Relaxed structures from a DFT study of an extra Cl atom in amorphous Ti37Al27C36

They can include metastable forms, forms that only their symmetry keeps from distorting, and reference structures, such as a clean host or a free molecule. Many lattices were held, and may come from another functional. Learned potentials proposed many of the starting structures, and made any amorphous part.

A cell of the glass with one added Cl atom (30 Al, 40 C, 1 Cl and 40 Ti atoms), relaxed in r2SCAN:
111
Lattice="11.2865 0.076 -0.1078 0.0751 11.1126 0.0638 -0.1044 0.0649 10.8659" pbc="T T T"
C 4.619 5.218 -0.015
C 4.108 8.376 0.024
C 1.588 0.409 0.063
Ti 2.195 9.29 0.102
Ti 1.32 2.611 0.24
C 1.096 4.726 0.187
Ti 6.941 4.904 0.415
C 6.525 9.54 0.389
Ti 9.363 1.37 0.544
Al 3.244 6.752 0.5
Ti 10.319 4.498 0.648
Ti 6.506 0.414 0.735
C 10.082 10.587 0.651
Ti 10.72 8.527 1.01
C 1.333 7.526 1.056
Al 3.336 0.663 1.173
C 6.88 6.575 1.631
Al 7.643 8.446 1.6
C 10.438 2.822 1.888
Ti 4.597 9.258 1.904
Ti 0.646 10.904 2
C 8.101 1.171 2.147
Cl 6.002 3.27 2.148
Ti 4.971 5.453 2.147
C 2.675 10.11 2.134
Al 3.193 3.141 2.165
Al 8.426 3.225 2.23
Ti 1.412 5.692 2.174
Al 8.809 6.08 2.165
C 3.278 6.502 2.499
Ti 9.169 10.349 2.535
C 10.992 9.193 2.939
Al 0.874 2.712 2.974
Ti 1.866 8.355 3.011
C 4.134 7.529 3.111
Ti 9.952 1.498 3.597
Al 5.01 0.422 3.693
Ti 6.359 7.171 3.651
C 0.606 0.727 3.751
Ti 10.14 4.453 3.88
Al 10.661 7.495 3.933
Al 6.9 9.805 3.917
Ti 7.417 1.421 4.127
C 1.206 6.528 4.137
Ti 2.587 11.11 4.133
C 8.956 6.376 4.158
C 8.629 3.138 4.343
Ti 3.557 5.988 4.537
C 8.747 10.769 4.484
C 5.713 5.446 4.553
Al 3.222 2.986 4.671
Ti 11.176 10.08 4.791
Al 1.234 4.74 5.036
Ti 4.125 8.707 4.951
C 1.988 9.369 5.045
Ti 7.654 4.961 5.156
C 6.26 8.46 5.307
Al 0.691 1.759 5.425
Ti 8.316 8.231 5.611
C 4.46 10.609 5.652
C 2.573 1.525 5.895
Al 5.222 4.04 5.866
Ti 1.495 7.597 5.944
C 10.539 8.175 5.939
C 10.864 4.649 5.996
Al 9.824 6.28 6.098
Ti 4.74 1.349 6.236
Ti 9.757 2.9 6.329
C 3.625 7.162 6.298
Al 8.66 11.194 6.373
Ti 5.709 6.807 6.471
C 7.94 6.437 6.777
Ti 2.637 10.534 6.824
Al 7.135 2.611 6.928
Ti 6.053 9.741 6.936
Al 3.001 5.428 7.137
Al 11.137 0.475 7.282
C 2.838 1.519 7.311
C 8.112 9.587 7.479
Ti 10.089 9.165 7.729
Al 0.26 5.082 7.908
Al 4.029 3.062 8.127
Al 1.35 2.708 8.192
Ti 8.209 4.975 8.265
C 1.647 6.533 8.313
Al 7.517 7.781 8.28
Al 1.331 8.676 8.35
Ti 3.652 7.795 8.378
C 5.605 8.305 8.392
Al 9.046 1.23 8.561
Al 5.912 1.012 8.813
C 2.918 9.785 8.822
Al 5.358 5.212 8.953
Al 10.33 3.312 9.231
Ti 2.799 0.775 9.342
C 10.05 5.408 9.258
C 7.123 6.084 9.536
C 2.729 2.864 9.75
Ti 2.602 4.851 9.698
C 0.043 8.927 9.744
Al 7.372 2.889 9.846
C 10.097 8.318 9.816
Ti 4.859 9.907 9.763
C 7.688 0.888 9.95
Al 11.223 11.038 9.971
Ti 0.452 6.656 10.141
Ti 8.352 9.871 10.172
Ti 8.854 6.848 10.394
C 4.635 0.802 10.487
Ti 5.91 7.585 10.561
Ti 4.548 2.984 10.736

A cell of the glass after its guest was taken out (30 Al, 40 C and 40 Ti atoms), relaxed in r2SCAN:
110
Lattice="11.2865 0.076 -0.1078 0.0751 11.1126 0.0638 -0.1044 0.0649 10.8659" pbc="T T T"
C 1.595 0.373 0.035
C 4.685 4.987 0.004
Ti 2.197 9.22 0.101
Ti 1.384 2.553 0.168
C 1.149 4.681 0.236
Ti 6.79 4.973 0.377
C 6.53 9.551 0.388
Al 3.461 6.598 0.621
Ti 9.348 1.4 0.658
Ti 10.348 4.481 0.73
C 10.049 10.583 0.708
Ti 6.461 0.46 0.757
Ti 10.733 8.572 0.995
Al 3.37 0.594 1.102
C 1.423 7.474 1.131
Al 7.609 8.426 1.616
C 6.723 6.583 1.68
Ti 4.573 9.125 1.868
C 10.22 2.936 2.047
Ti 0.673 10.898 1.998
Al 3.165 3.111 2.056
C 2.716 10.091 2.118
C 8.054 1.142 2.246
Ti 1.44 5.7 2.176
Al 8.661 6.029 2.162
Al 8.015 3.222 2.292
Ti 5.277 4.897 2.536
C 3.61 6.188 2.519
Ti 9.086 10.329 2.607
Al 0.806 2.751 2.91
C 11.008 9.217 2.927
Ti 1.823 8.417 3.048
Al 5.067 1.705 3.054
C 4.003 7.496 3.122
Ti 9.959 1.522 3.625
C 0.684 0.772 3.696
Ti 6.301 7.271 3.657
Ti 10.102 4.411 3.854
Al 10.649 7.492 3.873
C 8.938 6.382 4.092
C 1.237 6.548 4.112
Ti 2.76 11.12 4.058
Ti 7.46 1.325 4.23
Al 5.918 10.24 4.16
C 8.632 3.055 4.488
Al 3.202 3.042 4.621
C 5.729 5.491 4.585
Ti 3.513 5.944 4.551
C 9.012 10.801 4.602
Ti 11.169 10.115 4.767
Ti 4.042 8.588 4.977
C 2.006 9.381 5.029
Al 1.148 4.763 5.064
Ti 7.658 4.945 5.11
C 6.254 8.488 5.308
Al 0.777 1.706 5.411
Ti 8.356 8.746 5.381
C 4.485 10.486 5.663
C 2.677 1.486 5.806
Al 5.233 4.042 5.869
Ti 1.442 7.613 5.945
C 10.521 8.238 5.863
Ti 4.825 1.277 6.036
C 10.734 4.797 5.999
Al 9.671 6.434 6.015
C 3.604 7.114 6.339
Al 8.64 0.146 6.409
Ti 9.918 2.924 6.409
Ti 5.741 6.78 6.453
C 7.864 6.334 6.772
Ti 2.679 10.51 6.775
Al 7.21 2.619 6.879
Ti 6.064 9.726 6.971
C 2.926 1.487 7.224
Al 2.953 5.391 7.152
Al 11.204 0.46 7.353
C 8.141 9.582 7.432
Ti 10.109 9.128 7.743
Al 0.17 5.149 7.902
Al 1.371 2.726 8.079
Al 4.065 2.994 8.067
Al 7.578 7.745 8.195
Ti 8.217 4.934 8.262
C 1.638 6.487 8.371
Ti 3.683 7.752 8.394
C 5.656 8.256 8.397
Al 1.351 8.66 8.358
Al 9.079 1.306 8.635
Al 5.973 0.996 8.767
C 2.951 9.748 8.795
Al 5.357 5.181 8.904
Ti 2.764 0.733 9.273
Al 10.368 3.354 9.293
C 10.065 5.401 9.324
C 7.151 6.057 9.547
C 2.729 2.826 9.661
Ti 2.633 4.824 9.726
C 10.129 8.312 9.815
C 0.1 8.89 9.796
Ti 4.862 9.901 9.763
C 7.697 0.899 9.996
Al 7.353 2.881 9.998
Al 11.196 10.998 10.026
Ti 0.506 6.63 10.21
Ti 8.348 9.91 10.214
C 4.631 0.759 10.371
Ti 8.903 6.828 10.366
Ti 5.963 7.63 10.492
Ti 4.526 2.882 10.715
C 4.021 8.338 10.858

A cell of the glass with one added Cl atom (30 Al, 40 C, 1 Cl and 40 Ti atoms), relaxed in r2SCAN:
111
Lattice="11.2547 -0.2421 0.0529 -0.2423 11.3193 0.2202 0.0517 0.2274 10.7646" pbc="T T T"
Ti 7.395 -0.029 0.163
Ti 10.525 7.9 0.272
Al 3.485 1.596 0.596
C 9.262 1.552 0.574
C 7.925 5.721 0.557
C 9.358 5.994 0.6
Ti 0.01 2.385 0.763
Ti 8.714 3.772 0.83
Ti 9.848 10.749 0.798
Al 11.051 5.069 1.061
Al 3.879 6.199 1.099
Ti 5.734 8.556 1.137
C 8.725 8.971 1.126
Ti 6.185 2.149 1.238
Al 1.391 10.981 1.385
Al 2.934 8.768 1.695
C 5.824 10.492 1.783
C 0.093 0.687 2.025
Ti 6.29 5.308 2.026
Cl 1.925 3.412 2.127
Ti 8.46 7.087 2.129
C 6.598 0.319 2.256
Al 1.47 6.75 2.286
C 9.581 9.021 2.285
C 7.504 3.33 2.376
C 6.607 7.617 2.786
Ti 4.03 10.954 2.773
Ti 7.499 9.736 2.909
Ti 8.741 1.314 3.007
Ti 4.216 3.048 2.995
C 10.857 1.272 3.129
C 6.295 3.33 3.156
Ti 1.734 1.334 3.421
Al 10.683 7.794 3.51
Al 3.7 5.742 3.648
Al 4.823 8.079 3.562
C 3.949 1.205 3.84
Al 10.967 5.07 3.774
Ti 10.284 10.449 3.768
C 9.324 6.337 3.902
Ti 8.446 4.249 4.003
Al 1.673 9.824 4.102
Ti 6.253 1.243 4.207
C 3.166 0.137 4.47
C 8.333 10.815 4.543
Ti 7.081 6.878 4.692
C 8.571 2.302 4.876
Ti 10.768 2.334 4.923
C 3.824 4.172 4.865
Ti 5.853 4.298 5.002
Al 1.903 4.211 5.164
Al 1.468 7.01 5.172
C 1.537 2.25 5.272
C 8.773 9.724 5.361
C 5.318 8.263 5.458
Ti 3.958 9.868 5.618
Ti 3.577 2.012 5.692
Ti 6.636 9.844 5.673
C 7.659 5.109 5.753
Al 9.355 6.355 5.912
Al 10.791 9.021 5.953
C 5.908 0.299 6.123
Ti 4.223 6.669 6.077
Ti 1.486 0.234 6.163
Ti 8.778 0.612 6.206
C 6.281 7.766 6.413
Al 11.068 4.685 6.542
Al 6.154 2.238 6.686
C 10.619 1.417 6.841
Ti 8.515 3.516 6.76
Al 2.098 8.674 7.051
Al 4.221 4.155 7.195
C 5.169 10.521 7.168
Ti 8.428 8.565 7.285
Ti 1.195 2.755 7.374
C 2.824 1.207 7.522
Ti 6.72 5.857 7.451
Al 1.992 5.683 7.553
C 0.085 0.904 7.723
C 7.82 1.806 7.73
Ti -0.112 7.424 7.84
Al 3.355 10.711 8.11
Ti 5.597 8.619 8.274
C 8.463 10.422 8.269
C 7.905 4.606 8.531
Ti 6.538 11.326 8.522
Al 4.2 1.993 8.73
Al 4.155 6.187 8.837
C 7.309 7.475 8.758
Ti 10.513 10.118 8.769
C 9.055 4.031 9.029
Ti 9.669 1.761 9.051
C 9.841 8.155 9.099
Al 11.029 4.366 9.234
Ti 1.581 0.896 9.283
Ti 6.948 2.802 9.25
Ti 8.918 6.279 9.333
C 0.6 2.814 9.521
C 8.736 11.046 9.561
Al 2.386 3.844 9.683
Al 1.641 9.364 9.7
C 5.646 1.282 9.962
Ti 8.02 9.079 9.959
C 6.112 9.858 10.016
Al 1.645 6.644 10.105
Al 3.827 8.308 10.114
Al 6.366 6.548 10.26
Al 4.847 4.252 10.632
C 0.325 10.475 10.603
Ti 4.394 10.885 10.648
C 8.112 2.203 10.763

A cell of the glass after its guest was taken out (30 Al, 40 C and 40 Ti atoms), relaxed in r2SCAN:
110
Lattice="11.2547 -0.2421 0.0529 -0.2423 11.3193 0.2202 0.0517 0.2274 10.7646" pbc="T T T"
Ti 7.372 -0.005 0.165
Ti 10.54 7.89 0.259
C 9.244 1.558 0.601
C 7.937 5.7 0.565
C 9.385 5.949 0.611
Al 3.168 1.738 0.846
Ti 0.014 2.398 0.769
Ti 9.834 10.743 0.791
Ti 8.722 3.774 0.893
Al 11.122 4.994 0.932
Al 3.853 6.186 1.068
C 8.75 8.949 1.119
Ti 6.143 2.165 1.224
Ti 5.725 8.571 1.154
Al 1.358 10.912 1.409
Al 2.948 8.746 1.751
C 5.832 10.501 1.809
C 0.096 0.679 2.014
Ti 6.265 5.361 2.065
Ti 8.488 7.07 2.117
Al 1.467 6.69 2.22
C 6.596 0.344 2.267
C 9.609 9.013 2.275
C 7.441 3.319 2.398
C 6.63 7.608 2.779
Ti 4.062 10.934 2.828
Ti 7.529 9.726 2.885
Ti 8.755 1.3 2.989
Ti 4.11 3.101 3.019
C 10.906 1.302 3.1
C 6.216 3.356 3.151
Ti 1.769 1.361 3.428
Al 10.724 7.762 3.492
Al 10.956 4.987 3.626
Al 3.622 5.705 3.643
Al 4.837 7.989 3.565
Ti 10.301 10.437 3.747
C 3.976 1.22 3.876
C 9.352 6.315 3.876
Ti 8.447 4.239 4.009
Al 1.68 9.84 4.134
Ti 6.235 1.307 4.181
C 3.194 0.142 4.501
C 8.361 10.795 4.533
Ti 7.144 6.894 4.692
Al 1.886 4.069 4.839
C 8.573 2.296 4.864
Ti 10.766 2.318 4.889
C 3.838 4.2 5.007
Ti 5.855 4.319 5.01
Al 1.48 6.977 5.16
C 1.542 2.184 5.319
C 8.798 9.7 5.347
C 5.338 8.257 5.453
Ti 3.973 9.846 5.617
Ti 6.649 9.85 5.641
Ti 3.584 2.031 5.747
C 7.684 5.104 5.753
Al 9.393 6.339 5.894
Al 10.814 9 5.94
C 5.991 0.306 6.128
Ti 4.248 6.649 6.067
Ti 1.537 0.202 6.189
Ti 8.761 0.616 6.183
Al 11.161 4.682 6.389
C 6.313 7.765 6.401
Al 6.179 2.255 6.68
C 10.588 1.408 6.842
Ti 8.585 3.519 6.775
Al 2.152 8.629 7.07
Al 4.288 4.172 7.232
C 5.194 10.531 7.151
Ti 8.437 8.547 7.277
Ti 1.174 2.761 7.369
Ti 6.731 5.856 7.447
C 2.85 1.248 7.592
Al 2.011 5.635 7.566
C 0.083 0.891 7.697
C 7.822 1.826 7.726
Ti -0.107 7.416 7.827
Al 3.398 10.743 8.122
Ti 5.609 8.628 8.242
Ti 6.77 0.034 8.307
C 8.439 10.414 8.263
C 7.906 4.615 8.517
Al 4.15 6.258 8.83
C 7.308 7.47 8.767
Ti 10.489 10.115 8.759
Al 4.144 2.05 8.904
C 9.037 4.028 9.032
Ti 9.655 1.766 9.059
Al 10.995 4.36 9.079
C 9.84 8.146 9.095
Ti 1.539 0.895 9.28
Ti 6.944 2.831 9.253
Ti 8.92 6.271 9.347
C 0.534 2.802 9.491
C 8.712 11.049 9.554
Al 1.635 9.379 9.668
C 5.707 1.273 9.916
Al 2.197 3.917 9.96
Ti 7.999 9.083 9.963
C 6.068 9.86 10.027
Al 1.661 6.709 10.051
Al 3.853 8.391 10.119
Al 6.376 6.549 10.279
Al 4.792 4.257 10.604
C 0.31 10.463 10.59
Ti 4.363 10.987 10.715
C 8.107 2.23 10.774

A cell of the glass after its guest was taken out (30 Al, 40 C and 40 Ti atoms), relaxed in r2SCAN:
110
Lattice="11.2547 -0.2421 0.0529 -0.2423 11.3193 0.2202 0.0517 0.2274 10.7646" pbc="T T T"
Ti 7.406 0.004 0.139
Ti 10.605 7.907 0.227
C 7.929 5.776 0.543
C 9.242 1.571 0.563
C 9.378 6.007 0.574
Ti 9.892 10.765 0.747
Ti -0.011 2.466 0.771
Ti 8.712 3.819 0.78
Al 3.92 6.48 0.807
Al 3.247 1.737 0.851
Al 11.1 5.014 0.881
Ti 5.752 8.634 1.087
C 8.792 8.99 1.085
Ti 6.174 2.186 1.219
Al 1.408 10.939 1.388
Al 3.024 8.818 1.602
C 5.86 10.539 1.789
Al 2.041 4.09 1.874
C 0.129 0.712 1.977
Ti 6.277 5.425 2.024
Al 1.472 6.828 2.098
Ti 8.497 7.125 2.092
C 6.636 0.376 2.25
C 7.499 3.378 2.346
C 9.631 9.055 2.255
C 6.63 7.647 2.725
Ti 4.096 10.969 2.83
Ti 8.771 1.353 2.933
Ti 7.544 9.763 2.867
C 10.915 1.324 3.062
Ti 4.224 3.086 3.085
C 6.317 3.401 3.151
Ti 1.784 1.448 3.383
Al 3.668 5.688 3.5
Al 10.737 7.803 3.465
Al 4.826 8.019 3.508
Al 10.996 5.039 3.607
Ti 10.306 10.482 3.736
C 9.375 6.354 3.834
C 3.984 1.22 3.909
Ti 8.46 4.275 3.973
Al 1.7 9.863 4.084
Ti 6.304 1.319 4.199
C 3.177 0.157 4.492
C 8.349 10.831 4.514
Ti 7.102 6.934 4.676
C 8.585 2.33 4.844
Al 1.927 4.112 4.815
Ti 10.766 2.345 4.87
C 3.873 4.276 5.006
Ti 5.89 4.353 5.004
Al 1.521 7.063 5.146
C 1.561 2.234 5.302
C 8.789 9.732 5.324
C 5.343 8.269 5.392
Ti 3.965 9.847 5.614
Ti 6.639 9.879 5.64
C 7.699 5.161 5.73
Ti 3.598 2.078 5.76
Al 9.396 6.388 5.846
Al 10.847 9.026 5.917
Ti 4.245 6.666 6.023
Ti 1.542 0.249 6.144
C 6 0.33 6.139
Ti 8.764 0.653 6.162
Al 11.157 4.716 6.336
C 6.28 7.816 6.404
Al 6.193 2.284 6.68
C 10.624 1.387 6.797
Ti 8.581 3.59 6.773
Al 2.144 8.665 7.144
C 5.179 10.547 7.15
Ti 1.162 2.789 7.332
Al 4.31 4.253 7.258
Ti 8.451 8.609 7.255
Ti 6.727 5.918 7.42
Al 2.013 5.643 7.516
C 2.848 1.283 7.603
C 0.108 0.906 7.679
C 7.841 1.865 7.715
Ti 11.132 7.162 7.825
Al 3.386 10.793 8.083
C 8.507 10.45 8.247
Ti 6.801 0.052 8.277
Ti 5.592 8.655 8.304
C 7.865 4.663 8.522
C 7.305 7.524 8.745
Ti 10.584 10.109 8.756
Al 4.152 2.104 8.902
Al 4.064 6.45 8.86
Ti 9.667 1.789 9.039
C 9.006 4.079 9.042
Al 10.97 4.397 9.015
C 9.88 8.174 9.057
Ti 6.937 2.856 9.244
Ti 1.538 0.965 9.286
Ti 8.926 6.32 9.308
C 0.489 2.839 9.462
C 8.772 11.066 9.53
C 5.706 1.282 9.891
Al 2.161 3.902 9.891
Ti 8.051 9.114 9.938
Al 1.974 9.411 9.885
Al 1.623 6.701 9.956
C 6.106 9.874 10.006
Al 6.372 6.487 10.193
C 0.387 10.457 10.541
C 8.099 2.234 10.749
Ti 4.398 10.987 10.708
Al 4.653 4.293 10.823

A cell of the glass after its guest was taken out (30 Al, 40 C and 40 Ti atoms), relaxed in r2SCAN:
110
Lattice="11.2547 -0.2421 0.0529 -0.2423 11.3193 0.2202 0.0517 0.2274 10.7646" pbc="T T T"
Ti 7.399 0.006 0.139
Ti 10.605 7.908 0.227
C 7.925 5.777 0.536
C 9.235 1.569 0.559
C 9.373 6.006 0.575
Ti 9.888 10.765 0.745
Ti -0.019 2.465 0.779
Ti 8.703 3.82 0.772
Al 3.905 6.443 0.824
Al 3.239 1.746 0.857
Al 11.091 5.013 0.891
Ti 5.749 8.626 1.082
C 8.799 8.984 1.086
Ti 6.167 2.191 1.211
Al 1.406 10.941 1.394
Al 3.022 8.816 1.594
C 5.856 10.534 1.786
Al 2.021 4.089 1.892
C 0.12 0.712 1.977
Ti 6.272 5.417 2.005
Al 1.472 6.829 2.106
Ti 8.494 7.121 2.094
C 6.627 0.376 2.243
C 7.493 3.376 2.341
C 9.635 9.051 2.258
C 6.624 7.646 2.724
Ti 4.098 10.977 2.836
Ti 8.773 1.355 2.925
Ti 7.544 9.761 2.856
C 10.914 1.329 3.062
Ti 4.218 3.089 3.082
C 6.307 3.407 3.144
Ti 1.784 1.446 3.387
Al 3.67 5.692 3.498
Al 10.735 7.801 3.476
Al 4.82 8.032 3.507
Al 10.995 5.044 3.618
Ti 10.309 10.483 3.738
C 9.371 6.353 3.838
C 3.988 1.229 3.924
Ti 8.457 4.271 3.966
Al 1.7 9.871 4.077
Ti 6.307 1.332 4.188
C 3.185 0.161 4.502
C 8.346 10.822 4.5
Ti 7.092 6.917 4.669
C 8.582 2.325 4.835
Al 1.922 4.129 4.826
Ti 10.764 2.34 4.873
C 3.87 4.279 4.99
Ti 5.882 4.345 5.013
Al 1.514 7.064 5.167
C 1.559 2.246 5.301
C 8.788 9.743 5.335
C 5.329 8.248 5.392
Ti 3.957 9.836 5.61
Ti 6.628 9.863 5.612
C 7.7 5.151 5.726
Ti 3.591 2.12 5.761
Al 9.394 6.389 5.848
Al 10.852 9.035 5.923
Ti 4.24 6.638 6.02
Ti 1.55 0.257 6.147
C 6.049 0.321 6.136
Ti 8.751 0.639 6.153
Al 11.153 4.719 6.348
C 6.274 7.801 6.394
Al 6.195 2.27 6.671
C 10.617 1.376 6.796
Ti 8.583 3.575 6.761
C 5.187 10.542 7.13
Al 2.155 8.665 7.16
Ti 1.146 2.789 7.337
Ti 8.454 8.62 7.253
Al 4.386 4.263 7.363
Ti 6.747 5.921 7.414
Al 2.027 5.607 7.526
C 2.856 1.306 7.607
C 0.112 0.903 7.678
C 7.843 1.862 7.711
Ti -0.116 7.406 7.775
Al 3.399 10.812 8.073
Ti 6.802 0.047 8.272
Ti 5.604 8.66 8.29
C 8.511 10.455 8.254
C 7.881 4.662 8.511
C 7.313 7.526 8.74
Ti 10.585 10.111 8.756
Al 4.16 2.092 8.926
Al 4.039 6.529 8.864
Ti 9.667 1.786 9.032
C 9.013 4.074 9.036
Al 10.976 4.398 9.022
C 9.884 8.174 9.061
Ti 6.93 2.853 9.232
Ti 1.536 0.966 9.286
Ti 8.93 6.32 9.307
C 0.483 2.832 9.467
C 8.775 11.066 9.539
C 5.719 1.272 9.89
Al 2.147 3.902 9.909
Ti 8.053 9.114 9.941
Al 1.977 9.415 9.879
Al 1.612 6.702 9.973
C 6.104 9.871 10.004
Al 6.366 6.512 10.189
C 0.391 10.462 10.542
C 8.094 2.236 10.743
Al 4.679 4.29 10.736
Ti 4.4 10.986 10.713

A cell of the glass with one added Cl atom (30 Al, 40 C, 1 Cl and 40 Ti atoms), relaxed in r2SCAN:
111
Lattice="11.3664 -0.0949 0.0507 -0.0929 10.8277 -0.1301 0.0489 -0.1298 11.0507" pbc="T T T"
Al 0.142 8.793 -0.017
Al 2.132 10.532 0.059
C 10.248 1.915 0.183
Al 8.612 9.255 0.255
Al 6.535 0.333 0.359
Al 9.622 6.758 0.363
Al 2.303 2.463 0.475
Al 9.42 4.001 0.459
Al 4.83 8.85 1.028
C 5.68 2.094 1.137
Ti 6.976 3.72 1.107
Al 8.764 1.343 1.527
Ti 0.694 6.529 1.545
Ti 7.061 6.934 1.646
C 5.685 5.231 1.745
Ti 4.374 0.555 1.791
Ti 11.138 -0.099 1.96
Ti 11.203 2.793 2.022
C 0.213 8.742 2.037
Ti 4.378 3.469 2.191
Ti 2.265 9.015 2.186
Ti 3.967 6.526 2.274
Ti 6.986 9.841 2.466
C 9.113 10.486 2.647
Ti 9.633 8.415 2.734
Al 2.17 1.628 2.822
Al 2.135 4.588 2.817
C 5.781 8.083 2.76
C 0.159 4.727 2.905
Al 6.483 2.078 3.145
C 2.05 6.828 3.131
Al 9.021 5.951 3.306
C 0.26 1.442 3.399
Al 8.69 3.367 3.362
C 5.804 0.307 3.467
C 2.878 10.724 3.465
Ti 6.287 5.059 3.669
C 10.396 4.357 3.863
C 5.173 7.203 3.889
Ti 4.593 9.514 3.94
C 8.541 9.919 3.92
C 5.172 3.303 4.121
Al 0.507 8.576 4.082
C 2.428 9.577 4.271
Ti 9.777 0.889 4.5
Ti 0.525 6.025 4.495
C 10.175 7.315 4.511
Ti 4.259 1.375 4.553
Ti 7.225 7.803 4.646
Ti 0.713 3.138 4.672
Ti 1.143 0.302 4.919
C 8.133 2.16 4.869
Ti 2.903 7.599 4.861
C 5.036 7.916 5.158
Ti 6.962 0.099 5.271
Ti 3.53 3.884 5.383
C 10.612 4.431 5.395
Ti 6.619 3.458 5.721
C 7.382 5.716 5.667
Ti 9.573 9.104 5.716
C 2.217 1.854 5.86
C 3.267 5.854 6.034
Ti 5.209 6.07 6.018
C 4.977 0.023 6.12
C 1.914 6.147 6.135
C 7.988 1.639 6.249
Ti 9.595 6.125 6.186
C 10.764 0.106 6.271
C 7.404 9.086 6.364
C 1.899 3.128 6.486
Ti 9.327 3.263 6.594
Ti 5.317 8.928 6.822
C 7.901 4.949 6.899
Al 0.737 7.59 6.945
Ti 3.184 0.199 7.09
C 4.956 3.764 7.065
Ti 0.594 4.743 7.19
Al 5.355 1.713 7.263
Ti 0.343 1.843 7.259
Al 9.159 0.439 7.444
Ti 7.468 7.205 7.415
C 8.34 9.333 7.488
Al 0.35 10.055 7.527
C 10.77 6.395 7.947
C 5.381 6.781 7.861
Ti 3.243 6.268 8.086
Ti 3.117 3.298 8.218
C 10.576 3.327 8.271
Ti 6.209 4.794 8.383
Al 2.493 8.825 8.607
C 3.904 1.34 8.663
Ti 9.811 8.165 8.706
Ti 9.424 5.042 8.878
Cl 6.886 1.348 8.989
C 1.889 4.837 8.976
Al 7.269 9.4 9.189
Al 1.931 1.096 9.261
Al 9.311 2.248 9.415
Al 5.178 7.81 9.532
Ti 0.629 6.403 9.601
Al 4.374 10.492 9.567
Ti 0.43 3.556 9.908
Al 7.583 6.8 10.032
Al 10.823 0.121 10.103
C 7.964 3.923 10.087
C 6.535 3.843 10.173
Ti 4.993 2.465 10.344
C 10.807 5.096 10.822
Al 2.772 4.79 10.865
Al 5.295 5.38 10.915
Al 2.845 7.449 10.917

A cell of the glass after its guest was taken out (30 Al, 40 C and 40 Ti atoms), relaxed in r2SCAN:
110
Lattice="11.3664 -0.0949 0.0507 -0.0929 10.8277 -0.1301 0.0489 -0.1298 11.0507" pbc="T T T"
Al 0.155 8.795 -0.015
Al 2.317 10.433 -0.011
C 10.31 1.845 0.233
Al 8.544 9.174 0.239
Al 6.597 0.573 0.336
Al 9.618 6.746 0.339
Al 9.383 4.001 0.449
Al 2.225 2.41 0.523
Al 4.832 8.876 0.999
Ti 6.935 3.653 1.052
C 5.555 2.127 1.206
Al 8.781 1.383 1.556
Ti 0.666 6.564 1.574
Ti 7.035 6.905 1.602
C 5.672 5.205 1.703
Ti 11.164 -0.061 1.918
Ti 4.363 0.555 1.855
C 0.229 8.789 2.03
Ti 11.156 2.795 2.059
Ti 4.323 3.505 2.188
Ti 2.287 9.016 2.18
Ti 3.96 6.535 2.269
Ti 6.979 9.846 2.434
C 9.125 10.49 2.585
C 5.794 8.08 2.743
Ti 9.646 8.428 2.698
Al 2.078 4.612 2.809
Al 2.174 1.673 2.898
C 0.09 4.772 2.898
Al 6.422 2.1 3.132
C 2.022 6.853 3.144
Al 9.056 5.937 3.239
C 0.264 1.438 3.415
C 5.814 0.317 3.473
Al 8.624 3.345 3.459
C 2.883 10.734 3.472
Ti 6.272 5.068 3.639
C 10.361 4.344 3.877
C 5.173 7.211 3.882
C 8.55 9.927 3.867
Ti 4.611 9.518 3.956
C 5.153 3.328 4.126
Al 0.496 8.581 4.072
C 2.44 9.588 4.272
Ti 9.784 0.885 4.433
Ti 0.525 6.033 4.52
C 10.125 7.314 4.483
Ti 4.263 1.384 4.606
Ti 7.255 7.778 4.62
Ti 0.692 3.158 4.673
Ti 2.915 7.603 4.852
Ti 1.128 0.28 4.981
C 8.122 2.091 5.022
Ti 6.996 0.092 5.244
C 5.055 7.911 5.16
Ti 3.496 3.96 5.318
C 10.593 4.428 5.411
Ti 6.603 3.495 5.718
C 7.37 5.718 5.672
Ti 9.597 9.148 5.683
C 2.26 1.893 5.881
C 4.996 0.03 6.082
C 3.258 5.911 6.11
Ti 5.207 6.078 6.067
Ti 9.592 6.109 6.173
C 1.901 6.191 6.155
C 10.672 0.22 6.307
C 7.452 9.07 6.327
C 1.881 3.184 6.441
C 7.73 1.697 6.46
Ti 9.302 3.235 6.609
Ti 5.379 8.969 6.807
C 7.905 4.949 6.897
C 4.947 3.801 7.028
Al 0.712 7.618 6.989
Ti 3.215 0.222 7.066
Ti 0.582 4.739 7.198
Al 5.582 1.661 7.303
Ti 0.393 1.856 7.276
Ti 7.477 7.192 7.408
Al 9.018 0.451 7.525
C 8.376 9.254 7.474
Al 0.325 10.09 7.513
C 5.417 6.82 7.905
C 10.749 6.382 7.958
Ti 3.133 3.28 8.115
Ti 3.28 6.264 8.172
C 10.535 3.249 8.28
Ti 6.224 4.729 8.398
C 4.06 1.361 8.633
Al 2.56 8.875 8.633
Ti 9.801 8.182 8.726
Ti 9.409 5.009 8.864
C 1.887 4.786 8.98
Al 7.338 9.686 9.148
Al 2.051 1.087 9.262
Al 4.655 10.54 9.438
Al 9.224 2.13 9.477
Al 5.209 7.89 9.545
Ti 0.615 6.361 9.611
Ti 0.406 3.507 9.903
C 7.97 3.733 10.011
Al 7.559 6.759 10.007
Al 10.899 0.089 10.113
C 6.574 3.501 10.053
Ti 4.913 2.424 10.347
C 10.778 5.058 10.789
Al 2.732 4.745 10.885
Al 5.253 5.363 10.868
Al 2.839 7.416 10.915
